Relaxed crystal structures

VMoO5 (Cc), relaxed in r2SCAN+U:
{"group": "Cc", "cell": {"a": 7.808, "b": 7.819, "c": 7.52, "beta": 119.75}, "sites": [["V", "4a", 0, 0.512, 0.044], ["Mo", "4a", 0.0019, 0.1196, 0.2586], ["O", "4a", 0.2124, -0.0135, 0.3515], ["O", "4a", 0.7881, -0.0097, 0.158], ["O", "4a", -0.0146, 0.2575, 0.0652], ["O", "4a", 1.0174, 0.2509, 0.4563], ["O", "4a", -0.0003, 0.5513, 0.2547]]}

V2MoO6 (P21/c), relaxed in r2SCAN+U:
{"group": "P2_1/c", "cell": {"a": 4.528, "b": 4.531, "c": 10.172, "beta": 116.03}, "sites": [["V", "4e", 0.34, 0.0108, 0.3354], ["Mo", "2a", 0, 0, 0], ["O", "4e", 0.0336, 0.6961, 0.3309], ["O", "4e", 0.3072, 0.191, 0.4999], ["O", "4e", 0.3771, 0.7099, 0.6721]]}

V2MoO6 (P42/mnm), relaxed in r2SCANh:
{"group": "P4_2/mnm", "cell": {"a": 4.613, "c": 8.803}, "sites": [["Mo", "2a", 0, 0, 0], ["V", "4e", 0, 0, 0.3331], ["O", "4f", 0.2918, 0.2918, 0], ["O", "8j", 0.3001, 0.3001, 0.34]]}

V2MoO5 (C2/c), relaxed in r2SCAN+U:
{"group": "C2/c", "cell": {"a": 10.153, "b": 5.246, "c": 7.099, "beta": 111.96}, "sites": [["Mo", "4a", 0, 0, 0], ["V", "8f", 0.128, 0.4948, 0.2165], ["O", "4e", 0, 0.8095, 0.25], ["O", "8f", 0.0801, 0.3516, 0.4421], ["O", "8f", 0.1903, 0.1451, 0.1604]]}

V5MoO12 (I41md), relaxed in r2SCAN+U:
{"group": "I4_1md", "cell": {"a": 6.342, "c": 18.091}, "sites": [["Mo", "4a", 0, 0, 0.0013], ["V", "4a", 0, 0, 0.1716], ["V", "4a", 0, 0, 0.3363], ["V", "4a", 0, 0, 0.5], ["V", "4a", 0, 0, 0.6634], ["V", "4a", 0, 0, 0.8318], ["O", "8b", 0, 0.3025, -0.0008], ["O", "8b", 0, 0.298, 0.1648], ["O", "8b", 0, 0.2982, 0.3353], ["O", "8b", 0, 0.3, 0.5017], ["O", "8b", 0, 0.2991, 0.6684], ["O", "8b", 0, 0.2994, 0.8332]]}

VMo2O5 (Cc), relaxed in r2SCAN+U:
{"group": "Cc", "cell": {"a": 10.385, "b": 5.323, "c": 7.233, "beta": 111.83}, "sites": [["Mo", "4a", 0, 0.0042, 0], ["Mo", "4a", 0.1284, 0.5029, 0.2179], ["V", "4a", 0.8685, 0.5001, 0.7777], ["O", "4a", 0.9985, 0.7937, 0.2496], ["O", "4a", 0.0779, 0.3468, 0.4375], ["O", "4a", 0.9205, 0.6437, 0.5552], ["O", "4a", 0.1973, 0.1561, 0.1636], ["O", "4a", 0.807, 0.8436, 0.8313]]}

VMo2O5 (P-1), relaxed in r2SCAN+U:
{"group": "P-1", "cell": {"a": 5.283, "b": 5.826, "c": 7.278, "alpha": 108.94, "beta": 91.79, "gamma": 116.58}, "sites": [["V", "1a", 0, 0, 0], ["V", "1b", 0, 0, 0.5], ["Mo", "2i", 0.3669, 0.7361, 0.2777], ["Mo", "2i", 0.3762, 0.7527, 0.782], ["O", "2i", 0.0251, 0.362, 0.6473], ["O", "2i", 0.1843, 0.0055, 0.7597], ["O", "2i", 0.2508, 0.8347, 0.0621], ["O", "2i", 0.3286, 0.3769, 0.1545], ["O", "2i", 0.4232, 0.1593, 0.4513]]}

VO2 (I-4), relaxed in r2SCAN+U:
{"group": "I-4", "cell": {"a": 5.781, "c": 8.195}, "sites": [["V", "2a", 0, 0, 0], ["V", "2c", 0, 0.5, 0.25], ["O", "8g", 0.0217, 0.242, 0.1211]]}

V2MoO4 (Cc), relaxed in r2SCAN+U:
{"group": "Cc", "cell": {"a": 7.173, "b": 9.066, "c": 5.78, "beta": 126.73}, "sites": [["V", "4a", 0, 0.0094, 0], ["V", "4a", 0.2139, 0.2377, 0.4602], ["Mo", "4a", 0.0467, 0.3726, 0.7303], ["O", "4a", 0.0113, 0.2338, 0.0057], ["O", "4a", 0.2245, 0.4683, 0.5442], ["O", "4a", 0.2432, 0.0104, 0.4483], ["O", "4a", 0.3991, 0.2884, 0.9185]]}

V2MoO4 (Imma), relaxed in r2SCAN+U:
{"group": "Imma", "cell": {"a": 6.111, "b": 6.255, "c": 8.457}, "sites": [["V", "4c", 0.25, 0.25, 0.25], ["V", "4e", 0, 0.25, 0.6306], ["Mo", "4a", 0, 0, 0], ["O", "8h", 0, 0.0119, 0.2525], ["O", "8i", 0.2388, 0.25, 0.9986]]}

V2MoO4 (P4122), relaxed in r2SCAN+U:
{"group": "P4_122", "cell": {"a": 6.09, "c": 8.712}, "sites": [["V", "4a", 0, 0.2491, 0], ["Mo", "4b", 0.5, 0.2372, 0], ["V", "4c", 0.2502, 0.2502, 0.375], ["O", "8d", 1, 0.7549, 0.2563], ["O", "8d", 0.5093, 0.2522, 0.2456]]}
